Relaxed structures: I4/mmm Bi2O2Te(103) on Fm-3m PbSe(110)

3 cells of Bi2O2Te(103) on 4 of PbSe(110), with [33-1] along [1-1-1]; the film is strained by +2.9% and −0.3% in the plane and −1.1% along its normal. The learned potential PET-MAD placed the film on the substrate, for up to three pairs of terminations. DFT then relaxed up to 6 Å on each side of the interface, with the rest of the substrate held and the rest of the film rigid, and the same atoms of each slab alone.

The interface (48 Bi, 48 O, 44 Pb, 44 Se and 24 Te atoms), relaxed in r2SCAN+rVV10:
208
Lattice="8.6904 6.145 0 -8.6904 6.145 0 0 0 60.48" pbc="T T F"
Se -0.003 2.986 7.637
Se -4.348 9.132 7.637
Se -0.003 9.132 7.637
Se 4.342 9.132 7.637
Pb 0.002 0.197 7.675
Pb -4.343 6.342 7.675
Pb 0.002 6.342 7.675
Pb 4.347 6.342 7.675
Pb -2.175 3.083 9.58
Pb 2.17 3.083 9.58
Se -6.516 6.138 9.605
Se -2.171 6.138 9.605
Se 2.174 6.138 9.605
Se 6.519 6.138 9.605
Pb -2.175 9.228 9.58
Pb 2.17 9.228 9.58
Pb 0.001 0.026 11.988
Se 0.002 3.039 11.989
Pb -4.344 6.171 11.988
Pb 0.001 6.171 11.988
Pb 4.347 6.171 11.988
Se -4.343 9.184 11.989
Se 0.002 9.184 11.989
Se 4.347 9.184 11.989
Pb -2.173 3.072 14.07
Pb 2.173 3.072 14.07
Se -6.518 6.145 14.07
Se -2.173 6.145 14.07
Se 2.173 6.145 14.07
Se 6.518 6.145 14.07
Pb -2.173 9.217 14.07
Pb 2.173 9.217 14.07
Pb 0 0 16.243
Se -4.345 3.072 16.243
Se 0 3.072 16.243
Se 4.345 3.072 16.243
Pb -4.345 6.145 16.243
Pb 0 6.145 16.243
Pb 4.345 6.145 16.243
Se 0 9.217 16.243
Pb -2.173 3.072 18.416
Pb 2.173 3.072 18.416
Se -6.518 6.145 18.416
Se -2.173 6.145 18.416
Se 2.173 6.145 18.416
Se 6.518 6.145 18.416
Pb -2.173 9.217 18.416
Pb 2.173 9.217 18.416
Pb 0 0 20.588
Se -4.345 3.072 20.588
Se 0 3.072 20.588
Se 4.345 3.072 20.588
Pb -4.345 6.145 20.588
Pb 0 6.145 20.588
Pb 4.345 6.145 20.588
Se 0 9.217 20.588
Pb -2.173 3.072 22.761
Pb 2.173 3.072 22.761
Se -6.518 6.145 22.761
Se -2.173 6.145 22.761
Se 2.173 6.145 22.761
Se 6.518 6.145 22.761
Pb -2.173 9.217 22.761
Pb 2.173 9.217 22.761
Pb 4.386 6.108 24.841
Se -4.309 3.074 24.882
Se -0.015 3.076 24.853
Se 4.313 3.084 24.902
Pb -4.291 6.131 24.868
Pb 0.003 6.087 24.881
Se -0.069 9.207 24.893
Pb -0.002 12.268 24.863
Se 2.22 6.113 27.081
Se 6.622 6.131 27.112
Pb -2.156 9.159 27.11
Pb 2.301 9.182 27.109
Pb 2.056 3.045 27.238
Se -6.502 6.13 27.159
Se -2.193 6.138 27.153
Pb -2.127 3.057 27.325
Pb 0.018 12.165 29.01
Pb -4.26 6.003 29.137
Se 0.007 9.244 29.097
Se 4.315 9.185 29.131
Se 4.201 3.019 29.226
Pb 0.395 6.257 29.225
Pb 4.298 6.03 29.346
Se 0.045 3.119 29.425
O 2.308 6.246 30.611
O -6.384 6.93 31.461
O 2.094 9.308 31.721
Bi 3.466 2.524 31.916
Te 6.089 5.273 32.131
Te -2.644 7.14 32.076
Bi -0.18 9.269 32.127
Bi 0.004 1.063 32.247
Bi -0.185 4.74 32.236
Bi 2.833 7.36 32.32
Te -2.591 3.102 32.368
Bi -5.714 4.99 32.56
O 0.928 3.045 33.01
O 0.787 7.206 32.967
O 0.851 11.312 33.031
O -0.43 5.112 34.434
O -0.403 1.034 34.47
O -0.461 9.246 34.474
Bi -2.668 5.013 35.014
Bi 5.985 7.14 34.96
Te -5.442 7.232 35.032
Bi -2.707 9.195 35.021
Te 3.279 5.182 35.072
Bi 0.39 7.148 35.203
Te 3.26 9.313 35.162
Bi 0.512 3.011 35.298
Bi 0.379 11.218 35.321
O 6.866 5.126 35.827
O -1.813 7.192 35.818
O -1.784 3.091 35.873
O -3.116 5.135 37.286
O 5.575 7.184 37.286
O -3.116 9.232 37.286
Bi 3.335 3.106 37.863
Bi -5.355 5.154 37.863
Bi 3.335 7.203 37.863
Te 0.538 1.05 37.98
Te 0.538 5.146 37.98
Te 0.538 9.243 37.98
Bi -2.264 3.044 38.118
Bi 6.426 5.093 38.118
Bi -2.264 7.141 38.118
O 4.187 5.13 38.687
O -4.503 7.179 38.687
O 4.188 9.227 38.687
O 2.856 3.087 40.155
O -5.835 5.135 40.155
O 2.856 7.184 40.155
Bi 0.616 3.106 40.731
Bi 0.616 7.203 40.731
Bi 0.616 11.299 40.731
Te -2.181 5.146 40.848
Te 6.509 7.195 40.848
Te -2.181 9.243 40.848
Bi 3.707 5.093 40.986
Bi -4.983 7.141 40.986
Bi 3.707 9.189 40.986
O 1.469 5.131 41.556
O -7.222 7.179 41.556
O 1.469 9.227 41.556
O 0.137 3.087 43.023
O 0.137 7.184 43.023
O 0.137 11.28 43.023
Bi -2.103 3.106 43.6
Bi 6.588 5.154 43.6
Bi -2.103 7.203 43.6
Te 3.79 3.098 43.717
Te -4.9 5.146 43.717
Te 3.791 7.195 43.717
Bi 0.988 0.996 43.855
Bi 0.988 5.093 43.855
Bi 0.988 9.189 43.855
O -1.25 1.034 44.425
O -1.25 5.13 44.425
O -1.25 9.227 44.425
O -2.582 3.087 45.892
O 6.108 5.135 45.892
O -2.582 7.184 45.892
Bi 3.869 5.154 46.468
Bi -4.821 7.203 46.468
Bi 3.869 9.251 46.468
Te 1.072 3.098 46.586
Te 1.072 7.195 46.586
Te 1.072 11.291 46.586
Bi -1.731 5.093 46.723
Bi 6.96 7.141 46.723
Bi -1.731 9.189 46.723
O -3.969 5.13 47.293
O 4.721 7.179 47.293
O -3.969 9.227 47.293
O 3.353 5.143 48.731
O -5.337 7.192 48.731
O 3.353 9.24 48.731
Bi 1.185 0.985 49.231
Bi 1.185 5.082 49.231
Bi 1.185 9.178 49.231
Te -1.655 3.223 49.47
Te 7.036 5.272 49.47
Te -1.655 7.32 49.47
Bi 4.242 3.005 49.714
Bi -4.448 5.054 49.714
Bi 4.242 7.102 49.714
O 1.95 3.068 50.135
O -6.74 5.117 50.135
O 1.95 7.165 50.135
O 0.748 0.998 51.568
O 0.748 5.095 51.568
O 0.748 9.191 51.568
Bi -1.442 4.84 52.082
Bi 7.249 6.888 52.082
Bi -1.442 8.936 52.082
Te 4.281 5.154 52.224
Te -4.409 7.202 52.224
Te 4.281 9.25 52.224
Bi 1.571 3.011 52.329
Bi -7.12 5.059 52.329
Bi 1.571 7.107 52.329
O -0.574 3.034 52.851
O -0.574 7.131 52.851
O -0.574 11.227 52.851

The strained slab of I4/mmm Bi2O2Te(103) alone (48 Bi, 48 O and 24 Te atoms), relaxed in r2SCAN+rVV10:
120
Lattice="8.6904 6.145 0 -8.6904 6.145 0 0 0 34.56" pbc="T T F"
O 2.141 5.178 6.688
O -6.552 7.221 6.686
O 2.138 9.276 6.688
Bi -0.006 1.115 7.243
Bi -0.006 5.212 7.244
Bi -0.011 9.307 7.244
Te -2.666 3.088 7.348
Te 6.025 5.135 7.348
Te -2.663 7.184 7.349
Bi 3.02 3.409 7.467
Bi -5.676 5.451 7.467
Bi 3.018 7.507 7.466
O 0.844 3.117 8.013
O 0.844 7.214 8.012
O 0.841 11.31 8.013
O -0.368 1.05 9.428
O -0.368 5.146 9.428
O -0.368 9.242 9.429
Bi -2.661 5.222 9.867
Bi 6.03 7.271 9.868
Bi -2.661 9.317 9.87
Te 3.237 4.949 10.086
Te -5.452 6.997 10.086
Te 3.237 9.045 10.086
Bi 0.398 3.14 10.337
Bi 0.398 7.237 10.337
Bi 0.397 11.334 10.337
O -1.767 3.067 10.851
O 6.924 5.115 10.852
O -1.766 7.164 10.852
O -3.134 5.128 12.286
O 5.556 7.177 12.286
O -3.134 9.225 12.286
Bi 3.317 3.099 12.863
Bi -5.374 5.147 12.863
Bi 3.317 7.196 12.863
Te 0.519 1.043 12.98
Te 0.519 5.139 12.98
Te 0.519 9.236 12.98
Bi -2.283 3.037 13.118
Bi 6.407 5.086 13.118
Bi -2.283 7.134 13.118
O 4.169 5.123 13.688
O -4.521 7.172 13.688
O 4.169 9.22 13.688
O 2.837 3.08 15.155
O -5.853 5.128 15.155
O 2.837 7.177 15.155
Bi 0.598 3.099 15.731
Bi 0.598 7.195 15.731
Bi 0.598 11.292 15.731
Te -2.2 5.139 15.849
Te 6.491 7.188 15.849
Te -2.199 9.236 15.849
Bi 3.688 5.086 15.987
Bi -5.002 7.134 15.987
Bi 3.689 9.182 15.987
O 1.45 1.027 16.556
O 1.45 5.123 16.556
O 1.45 9.22 16.556
O 0.118 3.08 18.024
O 0.118 7.177 18.024
O 0.118 11.273 18.024
Bi -2.121 3.099 18.6
Bi 6.569 5.147 18.6
Bi -2.121 7.196 18.6
Te 3.772 3.091 18.717
Te -4.918 5.139 18.717
Te 3.772 7.188 18.717
Bi 0.97 0.989 18.855
Bi 0.97 5.086 18.855
Bi 0.97 9.182 18.855
O -1.269 1.027 19.425
O -1.269 5.123 19.425
O -1.269 9.22 19.425
O -2.6 3.08 20.892
O 6.09 5.128 20.892
O -2.6 7.177 20.892
Bi 3.85 5.147 21.469
Bi -4.84 7.196 21.469
Bi 3.85 9.244 21.469
Te 1.053 3.091 21.586
Te 1.053 7.188 21.586
Te 1.053 11.284 21.586
Bi -1.749 5.086 21.724
Bi 6.941 7.134 21.724
Bi -1.749 9.182 21.724
O -3.988 5.123 22.294
O 4.703 7.172 22.294
O -3.988 9.22 22.294
O 3.335 5.136 23.731
O -5.356 7.185 23.731
O 3.335 9.233 23.731
Bi 1.167 0.978 24.232
Bi 1.167 5.075 24.232
Bi 1.167 9.171 24.232
Te -1.673 3.216 24.47
Te 7.017 5.265 24.47
Te -1.673 7.313 24.47
Bi 4.224 2.998 24.715
Bi -4.467 5.047 24.715
Bi 4.224 7.095 24.715
O 1.932 3.061 25.135
O -6.759 5.109 25.135
O 1.932 7.158 25.135
O 0.73 0.991 26.568
O 0.73 5.088 26.568
O 0.73 9.184 26.568
Bi -1.46 4.832 27.082
Bi 7.23 6.881 27.082
Bi -1.46 8.929 27.082
Te 4.263 5.147 27.224
Te -4.427 7.195 27.224
Te 4.263 9.243 27.224
Bi 1.552 3.004 27.33
Bi -7.138 5.052 27.33
Bi 1.552 7.1 27.33
O -0.593 3.027 27.851
O -0.593 7.123 27.851
O -0.593 11.22 27.851
